Relaxed point defects in Ba2MgS3 (Pnma)

Each is one defect in a periodic cell, named by the atoms that it adds and removes. Nearby atoms may have rearranged, and its site needn't be the most stable one. Unless it was free, the lattice is the bulk crystal's, which may come from another functional.

S in place of one Ba atom (Ba23Mg12S37, charge +4), relaxed in r2SCAN:
72
Lattice="-12.1943 0 0 0 0 -12.8252 0 -12.8839 0" pbc="T T T"
Ba -4.114 -11.813 -12.748
Ba -4.037 -7.493 -12.658
Ba -4.037 -3.246 -12.658
S -10.425 -11.812 -12.244
S -10.507 -7.541 -12.172
S -10.507 -3.198 -12.174
S -6.775 -11.812 -10.964
S -6.801 -7.513 -10.983
S -6.8 -3.227 -10.981
Ba -0.09 -9.638 -10.719
Ba -0.142 -5.367 -10.692
Ba -0.09 -1.105 -10.718
Mg -9.074 -11.812 -10.23
S -3.396 -9.71 -10.197
Mg -9.114 -7.502 -10.231
S -3.403 -5.369 -10.219
Mg -9.114 -3.238 -10.232
S -3.395 -1.03 -10.197
Mg -2.785 -11.812 -9.289
S -9.505 -5.369 -9.053
Mg -3.04 -7.499 -9.036
Mg -3.039 -3.24 -9.032
S -9.425 -9.664 -8.933
S -9.423 -1.076 -8.932
Ba -6.222 -9.594 -8.789
Ba -6.221 -1.146 -8.789
Ba -6.243 -5.371 -8.6
S -0.734 -7.516 -8.305
S -0.731 -3.225 -8.306
S -0.743 -11.812 -8.191
S -4.486 -7.595 -7.121
S -4.49 -3.144 -7.12
Ba -10.259 -11.813 -6.684
Ba -10.288 -7.395 -6.688
Ba -10.29 -3.343 -6.687
Ba -2.153 -5.365 -6.267
Ba -1.993 -9.529 -6.24
Ba -1.994 -1.214 -6.242
S -7.769 -5.369 -5.772
S -4.274 -11.812 -5.555
S -7.408 -10.206 -5.449
S -7.409 -0.533 -5.448
S -11.394 -9.699 -4.63
S -11.536 -5.371 -4.606
S -11.394 -1.041 -4.629
S -6.797 -11.811 -4.26
Ba -5.897 -7.51 -4.176
Ba -5.895 -3.228 -4.177
S -2.891 -11.813 -3.998
Mg -9.209 -5.37 -3.875
Mg -9.191 -9.591 -3.782
S -2.695 -7.501 -3.843
S -2.694 -3.237 -3.842
Mg -9.191 -1.147 -3.78
S -8.532 -11.811 -2.721
S -8.795 -7.515 -2.673
S -8.795 -3.224 -2.674
Mg -3.2 -9.583 -2.649
Mg -3.066 -5.369 -2.613
Mg -3.2 -1.156 -2.648
Ba -12.048 -11.811 -2.162
Ba -12.081 -7.509 -2.189
Ba -12.082 -3.231 -2.189
S -5.373 -5.37 -1.85
S -5.438 -9.635 -1.845
S -5.438 -1.104 -1.845
S -1.696 -9.746 -0.79
S -1.695 -0.992 -0.79
S -1.654 -5.371 -0.691
Ba -8.08 -9.596 -0.173
Ba -8.149 -5.368 -0.211
Ba -8.08 -1.144 -0.172
